Relaxed structures from a DFT study of the Σ51 (117)[1-10] symmetric tilt grain boundary in CsCl-type IrAl

They can include metastable forms and reference structures, such as a clean host or a free molecule. Learned potentials proposed many of the starting structures, and made any amorphous part.

The cleaved cell (60 Al and 60 Ir atoms), relaxed in r2SCAN:
120
Lattice="4.2336 0 0 2.1168 15.1169 0 0 0 38.9789" pbc="T T F"
Al 4.234 11.809 6.682
Ir 2.117 3.067 6.939
Al 2.117 9.544 7.127
Ir 4.234 1.056 7.335
Ir 4.234 14.06 7.648
Al 2.117 5.458 7.793
Ir 2.117 11.958 7.932
Al 4.234 3.471 8.103
Ir 4.234 9.92 8.36
Al 2.117 1.297 8.625
Ir 2.117 7.786 8.807
Al 2.117 14.323 8.955
Ir 4.234 5.727 9.241
Al 4.234 12.287 9.436
Ir 2.117 3.692 9.72
Al 2.117 10.206 9.844
Ir 4.234 1.623 10.124
Al 4.234 8.114 10.164
Ir 4.234 14.649 10.546
Al 2.117 6.083 10.69
Ir 2.117 12.583 10.935
Al 4.234 4.02 11.101
Ir 4.234 10.503 11.339
Al 2.117 1.916 11.54
Ir 2.117 8.456 11.768
Al 2.117 14.957 11.961
Ir 4.234 6.41 12.201
Al 4.234 12.866 12.407
Ir 2.117 4.325 12.599
Al 2.117 10.814 12.824
Ir 4.234 2.221 12.985
Al 4.234 8.77 13.24
Ir 2.117 0.132 13.434
Al 2.117 6.715 13.657
Ir 2.117 13.195 13.898
Al 4.234 4.63 14.055
Ir 4.234 11.11 14.291
Al 2.117 2.518 14.449
Ir 2.117 9.058 14.731
Al 4.234 0.459 14.93
Ir 4.234 7.046 15.16
Al 4.234 13.495 15.372
Ir 2.117 4.967 15.511
Ir 4.234 2.832 15.827
Al 2.117 11.398 15.799
Ir 2.117 0.73 16.388
Al 4.234 9.353 16.367
Al 2.117 7.355 16.704
Ir 2.117 13.863 16.87
Al 4.234 5.357 16.976
Al 2.117 3.063 17.247
Ir 4.234 11.756 17.159
Ir 2.117 9.633 17.752
Al 4.234 1.023 18.166
Ir 4.234 7.677 18.411
Ir 4.234 3.474 18.51
Ir 2.117 5.555 18.457
Al 4.234 14.254 18.457
Al 2.117 11.984 18.565
Al 2.117 3.35 19.814
Al 4.234 5.546 19.939
Ir 4.234 12.08 19.899
Al 2.117 7.73 19.967
Ir 2.117 14.192 19.971
Al 4.234 9.623 20.307
Ir 2.117 1.032 20.597
Ir 4.234 3.138 21.201
Al 2.117 11.667 21.187
Ir 2.117 5.279 21.422
Al 4.234 13.841 21.592
Ir 4.234 7.355 21.672
Al 4.234 0.739 21.956
Ir 2.117 9.332 22.097
Al 2.117 2.813 22.524
Ir 4.234 11.413 22.657
Al 4.234 4.961 22.868
Ir 2.117 13.506 23.057
Al 2.117 7.039 23.209
Ir 2.117 0.444 23.544
Al 4.234 9.056 23.596
Ir 4.234 2.514 24.008
Al 2.117 11.08 24.061
Ir 2.117 4.631 24.351
Al 4.234 13.167 24.514
Ir 4.234 6.701 24.714
Al 4.234 0.142 24.969
Ir 2.117 8.741 25.141
Al 2.117 2.235 25.423
Ir 4.234 10.804 25.555
Al 4.234 4.311 25.813
Ir 2.117 12.881 25.988
Al 2.117 6.381 26.22
Ir 4.234 14.955 26.444
Al 4.234 8.445 26.622
Ir 4.234 1.907 26.91
Al 2.117 10.495 27.043
Ir 2.117 4.003 27.294
Al 4.234 12.572 27.471
Ir 4.234 6.069 27.665
Al 2.117 14.636 27.921
Ir 2.117 8.129 28.075
Al 2.117 1.614 28.346
Ir 4.234 10.226 28.472
Al 4.234 3.698 28.76
Ir 2.117 12.274 28.889
Al 2.117 5.765 29.292
Ir 4.234 14.324 29.405
Al 4.234 7.837 29.577
Ir 4.234 1.234 29.888
Al 2.117 9.807 30.028
Ir 2.117 3.321 30.239
Al 4.234 12.011 30.535
Ir 4.234 5.437 30.612
Al 2.117 13.907 30.898
Al 2.117 1.019 31.132
Ir 2.117 7.517 31.068
Ir 4.234 9.576 31.36
Al 4.234 3.228 31.554
Ir 2.117 11.588 31.672
Al 4.234 7.259 32.297

The cleaved cell (60 Al and 60 Ir atoms), relaxed in r2SCAN:
120
Lattice="4.2336 0 0 2.1168 15.1169 0 0 0 38.9789" pbc="T T F"
Al 4.234 11.738 6.395
Ir 4.234 0.972 7
Al 4.234 7.575 7.197
Ir 4.234 14.088 7.301
Ir 2.117 12.024 7.62
Al 4.234 3.382 7.828
Ir 4.234 9.915 8.059
Al 2.117 1.396 8.183
Ir 2.117 7.855 8.452
Al 2.117 14.298 8.651
Ir 4.234 5.711 8.839
Al 4.234 12.289 9.097
Ir 2.117 3.657 9.28
Al 2.117 10.202 9.364
Ir 4.234 1.597 9.754
Al 4.234 8.123 9.904
Al 2.117 6.062 10.173
Ir 4.234 14.658 10.178
Ir 2.117 12.576 10.61
Al 4.234 4.006 10.716
Ir 4.234 10.513 11
Al 2.117 1.943 11.138
Ir 2.117 8.451 11.398
Al 2.117 14.952 11.6
Ir 4.234 6.388 11.815
Al 4.234 12.872 12.046
Ir 2.117 4.336 12.223
Al 2.117 10.802 12.451
Ir 4.234 2.224 12.605
Al 4.234 8.762 12.87
Ir 2.117 0.141 13.062
Al 2.117 6.71 13.258
Ir 2.117 13.197 13.543
Al 4.234 4.628 13.675
Ir 4.234 11.107 13.934
Al 2.117 2.53 14.064
Ir 2.117 9.051 14.36
Al 4.234 0.465 14.555
Ir 4.234 7.041 14.781
Al 4.234 13.497 15.003
Ir 2.117 4.975 15.144
Al 2.117 11.39 15.43
Ir 4.234 2.836 15.452
Ir 2.117 0.737 16.013
Al 4.234 9.349 15.995
Al 2.117 7.356 16.326
Ir 2.117 13.865 16.496
Al 4.234 5.361 16.602
Ir 4.234 11.755 16.791
Al 2.117 3.074 16.868
Ir 2.117 9.63 17.387
Al 4.234 1.028 17.783
Ir 4.234 7.68 18.045
Ir 4.234 3.479 18.136
Ir 2.117 5.563 18.091
Al 4.234 14.255 18.08
Al 2.117 11.982 18.195
Al 2.117 3.361 19.439
Ir 4.234 12.085 19.528
Al 4.234 5.554 19.571
Al 2.117 7.74 19.596
Ir 2.117 14.196 19.587
Al 4.234 9.63 19.939
Ir 2.117 1.037 20.21
Ir 4.234 3.145 20.823
Al 2.117 11.673 20.818
Ir 2.117 5.286 21.055
Al 4.234 13.848 21.215
Ir 4.234 7.365 21.313
Al 4.234 0.744 21.573
Ir 2.117 9.341 21.734
Al 2.117 2.817 22.143
Ir 4.234 11.422 22.289
Al 4.234 4.969 22.497
Ir 2.117 13.512 22.683
Al 2.117 7.048 22.841
Ir 2.117 0.446 23.158
Al 4.234 9.071 23.236
Ir 4.234 2.519 23.619
Al 2.117 11.092 23.697
Ir 2.117 4.638 23.975
Al 4.234 13.173 24.147
Ir 4.234 6.715 24.347
Al 4.234 0.145 24.589
Ir 2.117 8.754 24.78
Al 2.117 2.229 25.032
Ir 4.234 10.817 25.196
Al 4.234 4.319 25.432
Ir 2.117 12.891 25.626
Al 2.117 6.396 25.834
Ir 4.234 14.952 26.066
Al 4.234 8.464 26.274
Ir 4.234 1.912 26.502
Al 2.117 10.513 26.68
Ir 2.117 4.001 26.888
Al 4.234 12.586 27.132
Ir 4.234 6.092 27.285
Al 2.117 14.656 27.556
Ir 2.117 8.141 27.717
Al 2.117 1.589 27.961
Ir 4.234 10.226 28.135
Al 4.234 3.69 28.377
Ir 2.117 12.298 28.544
Al 2.117 5.78 28.779
Ir 4.234 14.36 29.067
Al 4.234 7.822 29.344
Ir 4.234 1.28 29.485
Al 2.117 9.88 29.61
Ir 2.117 3.38 29.755
Ir 4.234 5.394 30.218
Al 4.234 11.984 30.208
Al 2.117 13.968 30.496
Ir 2.117 7.454 30.664
Al 2.117 1.106 30.881
Ir 4.234 9.582 31.103
Al 4.234 3.111 31.374
Ir 2.117 11.613 31.365
Al 2.117 5.184 31.64
Al 2.117 9.256 32.341
Ir 2.117 2.877 32.584
